Relaxed crystal structures

Sr4N2IF (R-3m), relaxed in r2SCAN:
{"group": "R-3m", "cell": {"a": 3.903, "c": 41.431}, "sites": [["Sr", "6c", 0, 0, 0.1272], ["Sr", "6c", 0, 0, 0.396], ["N", "6c", 0, 0, 0.2384], ["I", "3a", 0, 0, 0], ["F", "3b", 0, 0, 0.5]]}

Sr2AcN2Cl (P-3m1), relaxed in r2SCAN:
{"group": "P-3m1", "cell": {"a": 3.904, "c": 10.211}, "sites": [["Cl", "1a", 0, 0, 0], ["Sr", "2d", "1/3", "2/3", 0.2125], ["N", "2d", "1/3", "2/3", 0.656], ["Ac", "1b", 0, 0, 0.5]]}

Sr2NF (I41/amd), relaxed in r2SCAN:
{"group": "I4_1/amd", "origin": 1, "cell": {"a": 5.27, "c": 10.903}, "sites": [["N", "4a", 0, 0, 0], ["F", "4b", 0, 0, 0.5], ["Sr", "8e", 0, 0, 0.2314]]}

Sr2HfTiN4 (P4mm), relaxed in r2SCAN:
{"group": "P4mm", "cell": {"a": 3.949, "c": 7.98}, "sites": [["Sr", "1a", 0, 0, 0.862], ["Ti", "1a", 0, 0, 0.4071], ["N", "1a", 0, 0, 0.1799], ["Sr", "1b", 0.5, 0.5, 0.1659], ["Hf", "1b", 0.5, 0.5, 0.5878], ["N", "1b", 0.5, 0.5, 0.8388], ["N", "2c", 0.5, 0, 0.486]]}
